Relaxed point defects in SrZnBi2 (I4/mmm)

Each is one defect in a periodic cell, named by the atoms that it adds and removes. Nearby atoms may have rearranged, and its site needn't be the most stable one. Unless it was free, the lattice is the bulk crystal's, which may come from another functional.

One interstitial H atom (Bi16HSr8Zn8), relaxed in r2SCAN+rVV10 with the lattice free:
33
Lattice="-9.0869 -0.0007 -0.0294 -0.0006 -9.167 0.0003 6.8472 -6.874 11.299" pbc="T T T"
H -0.007 -2.348 1.669
Sr -4.553 -9.225 2.629
Sr -0.035 -9.185 2.66
Sr -0.024 -4.67 2.699
Sr -4.565 -4.629 2.672
Bi -2.28 -11.501 3.883
Bi 2.232 -11.467 3.918
Bi 2.246 -6.968 3.925
Bi -2.3 -6.938 3.909
Zn 2.24 -4.63 5.542
Zn -4.571 -11.457 5.585
Zn -0.033 -11.467 5.639
Zn -2.277 -9.231 5.612
Zn -4.574 -6.978 5.613
Zn -0.033 -6.969 5.642
Zn -2.279 -4.623 5.57
Zn 2.251 -9.221 5.675
Bi -4.6 -4.624 7.235
Bi 0.017 -4.632 7.286
Bi -4.535 -9.228 7.358
Bi -0.055 -9.22 7.404
Sr -2.308 -11.637 8.473
Sr -2.309 -6.799 8.45
Sr 2.264 -11.515 8.59
Sr 2.267 -6.922 8.573
Bi -1.916 -9.218 11.075
Bi -0.01 -15.917 11.237
Bi 4.555 -7.09 11.226
Bi 2.552 -13.799 11.267
Bi 6.723 -13.8 11.26
Bi -0.007 -11.695 11.267
Bi 4.552 -11.353 11.257
Bi 2.21 -9.221 11.259

One interstitial B atom (BBi32Sr16Zn16), relaxed in r2SCAN+rVV10 with the lattice free:
65
Lattice="-9.1425 0 0.0002 0 -9.1425 0 0.0005 -0.0001 22.4545" pbc="T T T"
Bi -6.846 -9.139 0.083
Bi -9.126 -6.858 0.083
Bi -4.565 -6.858 0.083
Bi -6.845 -4.577 0.083
Bi -2.274 -2.287 2.159
Sr -9.064 -9.076 2.873
Sr -4.627 -9.076 2.873
Sr -9.063 -4.64 2.873
Sr -4.627 -4.64 2.873
Bi -2.274 -6.858 4.033
Bi -6.845 -2.287 4.033
Bi -6.845 -6.858 4.101
B -2.274 -2.287 4.537
Zn -2.273 -4.245 5.512
Zn -4.232 -2.288 5.512
Zn -0.317 -2.286 5.512
Zn -2.275 -0.329 5.512
Zn -4.499 -6.858 5.757
Zn -0.05 -6.858 5.757
Zn -6.846 -4.511 5.757
Zn -6.845 -0.062 5.757
Bi -4.526 -4.54 7.341
Bi -0.021 -4.539 7.341
Bi -4.527 -0.035 7.341
Bi -0.022 -0.034 7.341
Sr -2.274 -6.858 8.545
Sr -6.845 -2.287 8.545
Sr -6.845 -6.858 8.561
Sr -2.274 -2.287 8.637
Bi -2.322 -9.122 11.288
Bi -0.002 -6.907 11.269
Bi -4.546 -6.809 11.269
Bi -6.894 -4.559 11.269
Bi -2.226 -4.594 11.288
Bi -4.581 -2.335 11.288
Bi -9.109 -2.239 11.288
Bi -6.796 -0.015 11.269
Sr -6.845 -6.858 13.958
Sr -2.274 -6.858 13.973
Sr -6.845 -2.287 13.973
Sr -2.274 -2.287 13.956
Bi -9.137 -4.566 15.186
Bi -4.553 -4.566 15.186
Bi -9.137 -0.008 15.186
Bi -4.553 -0.008 15.186
Zn -4.545 -6.857 16.863
Zn -0.003 -6.859 16.863
Zn -6.846 -4.558 16.863
Zn -2.273 -4.554 16.896
Zn -4.541 -2.288 16.896
Zn -0.007 -2.286 16.895
Zn -6.844 -0.016 16.863
Zn -2.275 -0.02 16.896
Bi -6.845 -6.858 18.562
Bi -2.274 -6.858 18.604
Bi -6.845 -2.287 18.604
Bi -2.274 -2.287 18.649
Sr -9.101 -9.114 19.73
Sr -4.589 -9.114 19.73
Sr -9.101 -4.602 19.73
Sr -4.589 -4.602 19.73
Bi -2.274 -9.007 22.409
Bi -2.274 -4.709 22.409
Bi -8.994 -2.287 22.409
Bi -4.696 -2.287 22.409

One interstitial C atom (Bi32CSr16Zn16), relaxed in r2SCAN+rVV10 with the lattice free:
65
Lattice="-9.1895 -0.0056 -0.0442 -0.0056 -9.0699 0.035 0.097 -0.0777 22.688" pbc="T T T"
Bi -6.977 -9.043 0.023
Bi -2.374 -9.046 0.037
Bi -9.133 -6.775 0.018
Bi -9.131 -2.244 0.003
Sr -4.725 -4.457 2.693
Sr -4.684 -0.046 2.734
Sr -9.115 -4.471 2.783
Sr -0.051 -9.024 2.881
Bi -2.418 -6.696 3.533
Bi -2.338 -2.358 3.893
Bi -6.797 -6.804 4.028
Bi -6.884 -2.248 4.226
Zn -2.377 -8.862 5.499
Zn -0.323 -6.789 5.536
Zn -2.268 -4.685 5.528
Zn -4.405 -6.905 5.574
Zn -0.219 -1.81 5.649
Zn -7.502 -8.918 5.659
Zn -6.843 -4.62 5.736
Zn -4.462 -2.285 5.721
C -0.396 -8.786 5.778
Bi 0.011 -4.679 7.315
Bi -4.425 -4.682 7.356
Bi -4.373 -0.038 7.354
Bi -9.031 -0.172 8.013
Sr -6.681 -2.417 8.471
Sr -6.716 -6.877 8.585
Sr -2.166 -6.917 8.743
Sr -2.226 -2.425 8.674
Bi -6.696 -4.634 11.335
Bi -6.662 -0.102 11.322
Bi -9.112 -6.895 11.431
Bi -4.521 -6.893 11.423
Bi -9.105 -2.373 11.358
Bi -4.524 -2.373 11.368
Bi -2.076 -4.626 11.469
Bi -2.1 -0.108 11.471
Sr -6.787 -6.891 14.106
Sr -6.786 -2.357 14.066
Sr -2.214 -6.888 14.194
Sr -2.209 -2.354 14.16
Bi -9.081 -4.615 15.297
Bi -9.076 -0.093 15.26
Bi -4.523 -0.09 15.327
Bi -4.524 -4.611 15.357
Zn -9.082 -6.892 17.02
Zn -6.834 -4.602 17.05
Zn -2.199 -4.6 17.033
Zn -9.079 -2.338 17.018
Zn -6.833 -0.086 17.023
Zn -2.194 -0.083 17.003
Zn -4.545 -6.886 17.07
Zn -4.543 -2.336 17.067
Bi -2.213 -6.875 18.738
Bi -2.212 -2.329 18.74
Bi -6.831 -6.875 18.776
Bi -6.826 -2.334 18.779
Sr -4.514 -4.602 19.937
Sr -4.52 -9.128 19.967
Sr 0.057 -9.127 20.032
Sr 0.056 -4.598 19.995
Bi -6.875 -4.594 22.65
Bi -4.433 -2.313 22.639
Bi -4.441 -6.861 22.659
Bi -2.273 -4.583 22.681

One interstitial Cu atom (Bi32CuSr16Zn16), relaxed in r2SCAN+rVV10 with the lattice free:
65
Lattice="-9.1521 0 -0.0005 0 -9.1092 0 0.0014 0 22.5165" pbc="T T T"
Bi -6.87 -9.082 0.011
Bi -9.125 -6.838 0.011
Bi -4.616 -6.838 0.011
Bi -6.87 -4.594 0.011
Cu -2.295 -2.284 1.438
Sr -4.568 -4.547 2.681
Sr -0.021 -4.547 2.681
Sr -4.568 -0.021 2.681
Sr -0.021 -0.02 2.681
Bi -6.871 -6.838 3.847
Bi -2.295 -6.838 3.835
Bi -6.871 -2.284 3.833
Bi -2.295 -2.284 4.1
Zn -6.873 -9.1 5.578
Zn -2.296 -8.989 5.646
Zn -9.143 -6.838 5.571
Zn -4.599 -6.838 5.571
Zn -2.296 -4.688 5.646
Zn -6.873 -4.577 5.578
Zn -9.03 -2.284 5.636
Zn -4.712 -2.284 5.637
Bi -9.147 -9.105 7.309
Bi -4.593 -9.105 7.309
Bi -9.147 -4.572 7.309
Bi -4.593 -4.572 7.309
Sr -2.293 -2.284 8.525
Sr -6.869 -6.838 8.557
Sr -2.293 -6.838 8.566
Sr -6.869 -2.284 8.566
Bi -4.611 -6.838 11.248
Bi -0.032 -6.838 11.247
Bi -6.779 -4.564 11.248
Bi -2.203 -4.559 11.227
Bi -4.609 -2.284 11.228
Bi -0.034 -2.284 11.226
Bi -6.779 -0.004 11.248
Bi -2.203 -0.008 11.227
Sr -6.869 -6.838 13.947
Sr -2.293 -6.838 13.928
Sr -6.869 -2.284 13.928
Sr -2.293 -2.284 13.911
Bi -4.572 -4.552 15.15
Bi -0.014 -4.552 15.15
Bi -4.572 -0.015 15.15
Bi -0.014 -0.015 15.15
Zn -4.562 -6.838 16.845
Zn -0.024 -6.838 16.846
Zn -6.872 -4.543 16.837
Zn -6.872 -0.024 16.837
Zn -2.297 -4.536 16.875
Zn -4.554 -2.284 16.881
Zn -0.031 -2.284 16.882
Zn -2.297 -0.032 16.875
Bi -6.87 -6.838 18.53
Bi -2.293 -6.838 18.576
Bi -6.869 -2.284 18.573
Bi -2.293 -2.284 18.629
Sr -9.131 -9.091 19.769
Sr -4.607 -9.09 19.769
Sr -9.131 -4.586 19.769
Sr -4.607 -4.587 19.769
Bi -2.293 -9.081 22.425
Bi -2.293 -4.595 22.425
Bi -9.123 -2.284 22.428
Bi -4.616 -2.284 22.427

One interstitial N atom (Bi32NSr16Zn16), relaxed in r2SCAN+rVV10 with the lattice free:
65
Lattice="-9.1809 0 -0.0369 0 -9.0308 0 0.0852 -0.0001 22.8311" pbc="T T T"
Sr -4.565 -4.516 2.644
Sr -4.596 -0.001 2.647
Sr -0.182 -4.516 2.698
Sr -0.11 -0.001 2.695
Bi -6.947 -6.708 3.689
Bi -6.947 -2.325 3.689
Bi -2.397 -6.829 4.127
Bi -2.397 -2.204 4.127
Zn -6.701 -0.001 5.303
Zn -9.066 -6.81 5.587
Zn -6.771 -4.516 5.556
Zn -9.066 -2.222 5.587
Zn -4.848 -6.837 5.655
Zn -2.25 -4.516 5.723
Zn -4.848 -2.196 5.655
Zn -1.894 -0.001 5.816
Bi -9.049 -4.516 7.282
Bi -8.622 -0.001 7.26
Bi -4.538 -4.516 7.358
Bi -4.826 -0.001 7.471
N -2.657 -0.001 7.559
Sr -2.133 -6.915 8.583
Sr -2.133 -2.118 8.583
Sr -6.806 -6.646 8.813
Sr -6.806 -2.387 8.813
Bi -4.438 -6.801 11.437
Bi -2.325 -4.516 11.392
Bi -4.438 -2.232 11.437
Bi -9.079 -6.758 11.457
Bi -6.877 -4.516 11.545
Bi -9.079 -2.275 11.457
Bi -6.921 -0.001 11.482
Bi -2.272 -0.001 11.501
Sr -6.808 -6.783 14.197
Sr -2.225 -6.76 14.194
Sr -2.225 -2.272 14.194
Sr -6.808 -2.25 14.197
Bi -9.116 -4.516 15.386
Bi -4.517 -4.516 15.413
Bi -4.509 -0.001 15.41
Bi 0.056 -0.001 15.42
Zn -4.519 -6.777 17.145
Zn -6.826 -4.516 17.101
Zn -2.226 -4.516 17.137
Zn -4.519 -2.256 17.145
Zn -6.826 -0.001 17.094
Zn -2.226 -0.001 17.139
Zn 0.046 -6.777 17.156
Zn 0.046 -2.256 17.156
Bi -6.833 -6.775 18.82
Bi -6.833 -2.257 18.82
Bi -2.239 -6.773 18.867
Bi -2.239 -2.26 18.867
Sr -4.551 -4.516 20.074
Sr 0.06 -4.516 20.097
Sr -4.548 -0.001 20.076
Sr 0.057 -0.001 20.1
Bi -9.055 -6.774 22.768
Bi -4.464 -6.773 22.767
Bi -6.883 -4.516 22.779
Bi -2.283 -4.516 22.764
Bi -9.055 -2.259 22.768
Bi -4.464 -2.26 22.767
Bi -6.88 -0.001 22.782
Bi -2.283 -0.001 22.772

One interstitial S atom (Bi32SSr16Zn16), relaxed in r2SCAN+rVV10 with the lattice free:
65
Lattice="-9.0392 -0.0001 -0.0006 -0.0002 -9.1748 0.0908 0.0006 -0.2048 23.1263" pbc="T T T"
Sr -8.903 -4.493 2.493
Sr -4.657 -4.493 2.493
Sr -8.934 -8.939 2.595
Sr -4.627 -8.939 2.595
S -2.261 -0.471 3.86
Bi -6.78 -2.248 4.098
Bi -6.78 -6.739 4.208
Bi -2.26 -6.411 4.231
Bi -2.26 -3.096 4.367
Zn -6.781 -9.133 5.814
Zn -4.51 -6.88 5.937
Zn -0.011 -6.88 5.937
Zn -6.781 -4.493 5.932
Zn -8.994 -2.659 5.925
Zn -4.567 -2.659 5.925
Zn -2.261 -8.74 6.014
Zn -2.262 -4.866 6.522
Bi -4.513 -0.207 7.414
Bi -0.01 -0.207 7.414
Bi -8.895 -4.81 7.882
Bi -4.668 -4.81 7.882
Sr -2.262 -2.452 8.913
Sr -6.781 -7.212 9.044
Sr -6.781 -2.402 9.004
Sr -2.262 -7.148 9.056
Bi -2.262 -4.733 11.644
Bi -4.514 -2.56 11.645
Bi -0.009 -2.561 11.645
Bi -2.262 -0.159 11.637
Bi -9.036 -7.147 11.713
Bi -4.527 -7.148 11.714
Bi -6.781 -4.735 11.69
Bi -6.782 -0.155 11.68
Sr -2.262 -2.45 14.336
Sr -6.782 -7.024 14.407
Sr -2.262 -7.027 14.382
Sr -6.782 -2.454 14.356
Bi -4.517 -4.728 15.614
Bi -0.007 -4.728 15.615
Bi -4.519 -0.139 15.559
Bi -0.005 -0.139 15.56
Zn -4.519 -7.006 17.346
Zn -0.002 -7.006 17.346
Zn -6.781 -4.719 17.338
Zn -2.262 -4.729 17.345
Zn -4.511 -2.411 17.291
Zn -0.009 -2.411 17.291
Zn -6.781 -9.306 17.377
Zn -2.262 -9.297 17.38
Bi -6.78 -2.409 19.016
Bi -2.26 -2.405 19.025
Bi -6.78 -6.997 19.073
Bi -2.26 -7 19.082
Sr -4.517 -9.29 20.327
Sr -0.003 -9.29 20.327
Sr -4.507 -4.682 20.279
Sr -0.012 -4.682 20.279
Bi -6.779 -4.448 22.907
Bi -6.779 -0.298 22.91
Bi -2.26 -9.034 23
Bi -8.845 -6.963 22.983
Bi -4.715 -6.963 22.983
Bi -2.26 -4.876 22.996
Bi -4.31 -2.364 23.009
Bi -0.21 -2.364 23.009

One interstitial O atom (Bi32OSr16Zn16), relaxed in r2SCAN+rVV10 with the lattice free:
65
Lattice="-9.1175 0 -0.046 0 -9.0562 -0.0001 0.1046 -0.0002 22.8393" pbc="T T T"
Sr -4.683 -9.045 2.602
Sr -9.086 -4.517 2.592
Sr -4.747 -4.517 2.616
Sr -0.007 -9.045 2.657
Bi -2.354 -6.678 3.691
Bi -2.354 -2.356 3.691
Bi -6.913 -6.835 4.141
Bi -6.913 -2.199 4.141
Zn -2.282 -9.045 5.152
Zn -0.263 -6.765 5.639
Zn -2.203 -4.517 5.628
Zn -0.263 -2.269 5.639
Zn -6.367 -9.045 5.748
Zn -4.403 -6.768 5.656
Zn -6.767 -4.517 5.748
Zn -4.403 -2.266 5.656
Bi -3.961 -9.045 7.336
Bi -0.41 -9.045 7.316
Bi -9.062 -4.517 7.367
Bi -4.45 -4.517 7.401
O -7.259 -9.045 7.463
Sr -6.733 -6.973 8.584
Sr -6.733 -2.061 8.584
Sr -2.184 -6.626 8.913
Sr -2.184 -2.408 8.913
Bi -6.926 -4.517 11.295
Bi -9.014 -6.962 11.417
Bi -9.014 -2.072 11.417
Bi -6.565 -9.045 11.457
Bi -2.363 -9.045 11.513
Bi -4.495 -6.605 11.456
Bi -4.495 -2.429 11.456
Bi -2.018 -4.517 11.614
Sr -6.771 -6.762 14.106
Sr -6.771 -2.272 14.106
Sr -2.21 -6.798 14.214
Sr -2.21 -2.236 14.214
Bi -9.021 -9.045 15.373
Bi -4.525 -9.045 15.397
Bi -9.034 -4.517 15.379
Bi -4.509 -4.517 15.403
Zn -6.777 -9.045 17.137
Zn -2.224 -9.045 17.095
Zn -9.008 -6.788 17.105
Zn -4.522 -6.781 17.128
Zn -6.782 -4.517 17.133
Zn -2.216 -4.517 17.108
Zn -4.522 -2.253 17.128
Zn -9.008 -2.246 17.105
Bi -2.209 -6.785 18.817
Bi -2.209 -2.249 18.817
Bi -6.771 -6.78 18.871
Bi -6.771 -2.254 18.871
Sr -4.478 -9.045 20.094
Sr 0.05 -9.045 20.122
Sr -4.474 -4.517 20.086
Sr 0.046 -4.517 20.116
Bi -6.81 -4.517 22.741
Bi -6.812 -9.045 22.752
Bi -2.25 -9.045 22.813
Bi -8.99 -6.781 22.768
Bi -4.43 -6.78 22.779
Bi -2.254 -4.517 22.798
Bi -8.99 -2.253 22.768
Bi -4.43 -2.254 22.779

One interstitial Ni atom (Bi32NiSr16Zn16, net moment 0.5 μB), relaxed in r2SCAN+rVV10 with the lattice free:
65
Lattice="-9.1481 0 0 0 -9.1042 0 0.0001 0 22.4986" pbc="T T T"
Bi -6.856 -9.084 0.041
Bi -9.121 -6.83 0.038
Bi -4.587 -6.83 0.04
Bi -6.856 -4.576 0.041
Ni -2.281 -2.278 1.392
Sr -4.554 -4.54 2.716
Sr -0.008 -4.54 2.715
Sr -4.554 -0.016 2.716
Sr -0.008 -0.016 2.715
Bi -6.855 -6.83 3.879
Bi -2.281 -6.83 3.871
Bi -6.855 -2.278 3.868
Bi -2.28 -2.278 4.027
Zn -6.854 -9.095 5.609
Zn -9.13 -6.83 5.601
Zn -4.58 -6.83 5.601
Zn -6.854 -4.565 5.609
Zn -9.057 -2.278 5.642
Zn -4.653 -2.278 5.64
Zn -2.279 -9.023 5.652
Zn -2.279 -4.637 5.652
Bi -9.137 -9.101 7.329
Bi -4.574 -9.101 7.328
Bi -9.137 -4.559 7.329
Bi -4.574 -4.559 7.328
Sr -6.857 -6.83 8.566
Sr -2.283 -6.83 8.574
Sr -6.857 -2.278 8.574
Sr -2.283 -2.278 8.551
Bi -2.372 -4.554 11.244
Bi -9.115 -2.278 11.246
Bi -4.542 -2.278 11.244
Bi -2.372 -0.002 11.244
Bi -9.114 -6.83 11.261
Bi -4.544 -6.83 11.26
Bi -6.945 -4.557 11.261
Bi -6.945 0.001 11.261
Sr -2.283 -6.83 13.941
Sr -6.857 -2.278 13.943
Sr -2.282 -2.278 13.926
Sr -6.858 -6.83 13.962
Bi -4.558 -4.543 15.164
Bi -0.007 -4.543 15.166
Bi -4.558 -0.012 15.164
Bi -0.007 -0.012 15.166
Zn -6.853 -4.529 16.841
Zn -6.853 -0.027 16.841
Zn -4.54 -6.83 16.851
Zn -0.022 -6.83 16.852
Zn -2.281 -4.523 16.891
Zn -4.534 -2.278 16.897
Zn -0.028 -2.278 16.898
Zn -2.281 -0.033 16.891
Bi -6.855 -6.83 18.527
Bi -2.282 -6.83 18.593
Bi -6.855 -2.278 18.587
Bi -2.281 -2.278 18.657
Sr -9.102 -9.068 19.767
Sr -4.609 -9.068 19.768
Sr -9.102 -4.592 19.767
Sr -4.609 -4.592 19.768
Bi -2.282 -4.548 22.435
Bi -9.144 -2.278 22.438
Bi -4.564 -2.278 22.439
Bi -2.282 -0.008 22.435

One interstitial F atom (Bi32FSr16Zn16, net moment 0.6 μB), relaxed in r2SCAN+rVV10 with the lattice free:
65
Lattice="-9.0944 0 -0.0163 0 -9.0497 0.0001 0.036 0.0002 22.9956" pbc="T T T"
F -4.459 -2.258 2.236
Sr -4.536 -4.484 2.713
Sr -0.009 -4.492 2.679
Sr -4.536 -0.032 2.713
Sr -0.009 -0.024 2.679
Bi -6.855 -6.783 4.018
Bi -2.229 -6.783 4.047
Bi -6.907 -2.258 4.197
Bi -2.162 -2.258 4.234
Zn -4.538 -6.783 5.707
Zn -6.842 -8.993 5.822
Zn -9.072 -6.783 5.822
Zn -6.842 -4.573 5.821
Zn -4.531 -2.258 5.761
Zn -2.089 -8.994 5.855
Zn -2.089 -4.572 5.855
Zn -9.061 -2.258 5.964
Bi -4.467 -9.018 7.455
Bi -4.467 -4.548 7.455
Bi -9.002 -8.977 7.668
Bi -9.002 -4.589 7.668
Sr -6.711 -2.258 8.758
Sr -2.215 -2.258 8.76
Sr -6.683 -6.783 8.858
Sr -2.233 -6.783 8.86
Bi -2.267 -9.048 11.525
Bi -6.815 -4.517 11.518
Bi -2.267 -4.518 11.525
Bi -8.992 -2.258 11.459
Bi -4.444 -2.258 11.475
Bi -6.815 0.001 11.518
Bi -8.99 -6.783 11.56
Bi -4.444 -6.783 11.572
Sr -6.732 -6.783 14.239
Sr -6.728 -2.258 14.177
Sr -2.22 -2.258 14.187
Sr -2.215 -6.783 14.251
Bi -9.017 -4.488 15.403
Bi -9.017 -0.028 15.403
Bi -4.479 -4.495 15.531
Bi -4.479 -0.021 15.531
Zn -9.021 -6.783 17.079
Zn -4.485 -6.783 17.191
Zn -6.813 -4.458 17.189
Zn -2.142 -4.454 17.181
Zn -9.021 -2.258 17.211
Zn -6.813 -0.058 17.189
Zn -2.142 -0.062 17.181
Zn -4.492 -2.258 17.28
Bi -2.147 -6.783 18.843
Bi -6.824 -6.783 18.854
Bi -6.778 -2.258 19
Bi -2.194 -2.258 18.983
Sr -4.475 -8.925 20.037
Sr -4.475 -4.64 20.037
Sr -9.053 -9.029 20.256
Sr -9.053 -4.537 20.256
Bi -4.762 -2.258 22.457
Bi -6.741 -8.937 22.917
Bi -4.437 -6.783 22.884
Bi -6.741 -4.629 22.917
Bi -2.274 -4.365 22.922
Bi -9 -2.258 22.936
Bi -2.274 -0.151 22.922
Bi -0.171 -6.783 22.951
